Relaxed structures: Fm-3m KBr(110) on Fm-3m NaCl(100)

3 cells of KBr(110) on 6 of NaCl(100), with [1-1-2] along [011]; the film is strained by +3.9% and −2.1% in the plane and −0.9% along its normal. The learned potential PET-MAD placed the film on the substrate, for up to three pairs of terminations. DFT then relaxed up to 6 Å on each side of the interface, with the rest of the substrate held and the rest of the film rigid, and the same atoms of each slab alone.

The interface (24 Br, 42 Cl, 24 K and 42 Na atoms), relaxed in r2SCAN+rVV10:
132
Lattice="7.8509 0 0 0 11.7764 0 0 0 50.4" pbc="T T F"
Cl 1.966 1.96 7.33
Cl 5.891 1.96 7.33
Cl 1.966 5.886 7.33
Cl 5.891 5.886 7.33
Cl 1.966 9.811 7.33
Cl 5.891 9.811 7.33
Na 0.003 -0.001 7.436
Na 3.929 -0.001 7.436
Na 0.003 3.925 7.436
Na 3.929 3.925 7.436
Na 0.003 7.85 7.436
Na 3.929 7.85 7.436
Na 1.974 1.968 10.144
Na 5.899 1.968 10.144
Na 1.974 5.893 10.144
Na 5.899 5.893 10.144
Na 1.974 9.819 10.144
Na 5.899 9.819 10.144
Cl 0.003 -0.001 10.175
Cl 3.928 -0.001 10.175
Cl 0.003 3.925 10.175
Cl 3.928 3.925 10.175
Cl 0.003 7.85 10.175
Cl 3.928 7.85 10.175
Na 0 0 12.942
Na 3.926 0 12.942
Cl 1.963 1.963 12.942
Cl 5.888 1.963 12.942
Na 0 3.925 12.942
Na 3.926 3.925 12.942
Cl 1.963 5.888 12.942
Cl 5.888 5.888 12.942
Na 0 7.851 12.942
Na 3.926 7.851 12.942
Cl 1.963 9.814 12.942
Cl 5.888 9.814 12.942
Cl 0 0 15.718
Cl 3.926 0 15.718
Na 1.963 1.963 15.718
Na 5.888 1.963 15.718
Cl 0 3.925 15.718
Cl 3.926 3.925 15.718
Na 1.963 5.888 15.718
Na 5.888 5.888 15.718
Cl 0 7.851 15.718
Cl 3.926 7.851 15.718
Na 1.963 9.814 15.718
Na 5.888 9.814 15.718
Na 0 0 18.494
Na 3.926 0 18.494
Cl 1.963 1.963 18.494
Cl 5.888 1.963 18.494
Na 0 3.925 18.494
Na 3.926 3.925 18.494
Cl 1.963 5.888 18.494
Cl 5.888 5.888 18.494
Na 0 7.851 18.494
Na 3.926 7.851 18.494
Cl 1.963 9.814 18.494
Cl 5.888 9.814 18.494
Cl 3.932 0.003 21.231
Cl 3.925 3.93 21.23
Cl 0.003 7.855 21.193
Cl 7.843 0.017 21.338
Na 1.957 1.949 21.316
Na 5.901 1.985 21.318
Cl 0.014 3.917 21.338
Na 1.964 5.9 21.258
Na 5.899 5.884 21.309
Cl 3.928 7.854 21.31
Na 1.96 9.826 21.31
Na 5.892 9.809 21.258
Na 0.002 7.857 23.847
Na 3.846 4.044 23.907
Na 4.014 11.675 23.91
Cl 1.945 5.963 23.979
Cl 5.911 9.75 23.979
Cl 2.091 1.852 24.149
Cl 5.767 2.088 24.146
Cl 5.949 5.856 24.171
Na 3.927 7.858 24.239
Cl 1.905 9.862 24.171
Na 7.706 0.08 24.256
Na 0.148 3.858 24.261
K 3.906 1.96 27.015
Br 1.179 3.955 27.118
Br 6.64 11.753 27.115
K 6.468 5.91 27.229
Br 3.912 7.854 27.156
K 1.348 9.789 27.225
Br 2.644 0.037 29.322
K 7.832 1.966 29.342
Br 5.166 3.889 29.322
K 2.575 5.872 29.331
K 5.242 9.84 29.329
Br 7.832 7.853 29.378
Br 6.524 0.002 31.649
K 3.907 1.965 31.649
Br 1.29 3.928 31.649
K 6.524 5.89 31.649
Br 3.907 7.853 31.649
K 1.29 9.816 31.649
Br 2.599 0.002 33.942
K 7.833 1.965 33.942
Br 5.216 3.928 33.942
K 2.599 5.89 33.942
Br 7.833 7.853 33.942
K 5.216 9.816 33.942
Br 6.524 0.002 36.234
K 3.907 1.965 36.234
Br 1.29 3.928 36.234
K 6.524 5.89 36.234
Br 3.907 7.853 36.234
K 1.29 9.816 36.234
Br 2.599 0.002 38.526
K 7.833 1.965 38.526
Br 5.216 3.928 38.526
K 2.599 5.89 38.526
Br 7.833 7.853 38.526
K 5.216 9.816 38.526
Br 1.295 3.924 40.831
Br 3.911 7.849 40.831
Br 6.528 11.775 40.831
K 3.915 1.967 40.868
K 6.532 5.892 40.868
K 1.298 9.818 40.868
K 7.837 1.957 43.009
K 2.603 5.883 43.009
K 5.22 9.808 43.009
Br 2.611 0.005 43.073
Br 5.228 3.93 43.073
Br 7.845 7.856 43.073

The strained slab of Fm-3m KBr(110) alone (24 Br and 24 K atoms), relaxed in r2SCAN+rVV10:
48
Lattice="7.8509 0 0 0 11.7764 0 0 0 30.24" pbc="T T F"
Br 1.31 3.918 7.127
Br 3.926 7.847 7.13
Br 6.538 11.773 7.133
K 3.919 1.954 7.199
K 6.537 5.876 7.199
K 1.298 9.806 7.203
K 7.841 1.962 9.337
K 2.613 5.886 9.338
K 5.225 9.807 9.34
Br 5.223 3.921 9.389
Br 7.847 7.843 9.388
Br 2.604 11.773 9.389
Br 6.526 0.002 11.69
K 3.909 1.965 11.69
Br 1.292 3.927 11.69
K 6.526 5.89 11.69
Br 3.909 7.853 11.69
K 1.292 9.816 11.69
Br 2.601 0.002 13.982
K 7.835 1.965 13.982
Br 5.218 3.927 13.982
K 2.601 5.89 13.982
Br 7.835 7.853 13.982
K 5.218 9.816 13.982
Br 6.526 0.002 16.274
K 3.909 1.965 16.274
Br 1.292 3.927 16.274
K 6.526 5.89 16.274
Br 3.909 7.853 16.274
K 1.292 9.816 16.274
Br 2.601 0.002 18.567
K 7.835 1.965 18.567
Br 5.218 3.927 18.567
K 2.601 5.89 18.567
Br 7.835 7.853 18.567
K 5.218 9.816 18.567
K 3.917 1.966 20.909
Br 1.297 3.923 20.872
K 6.534 5.892 20.909
Br 3.914 7.849 20.872
K 1.3 9.817 20.909
Br 6.531 11.774 20.872
K 7.839 1.957 23.05
K 2.605 5.882 23.05
K 5.222 9.808 23.05
Br 2.613 0.004 23.113
Br 5.23 3.93 23.113
Br 7.847 7.855 23.113
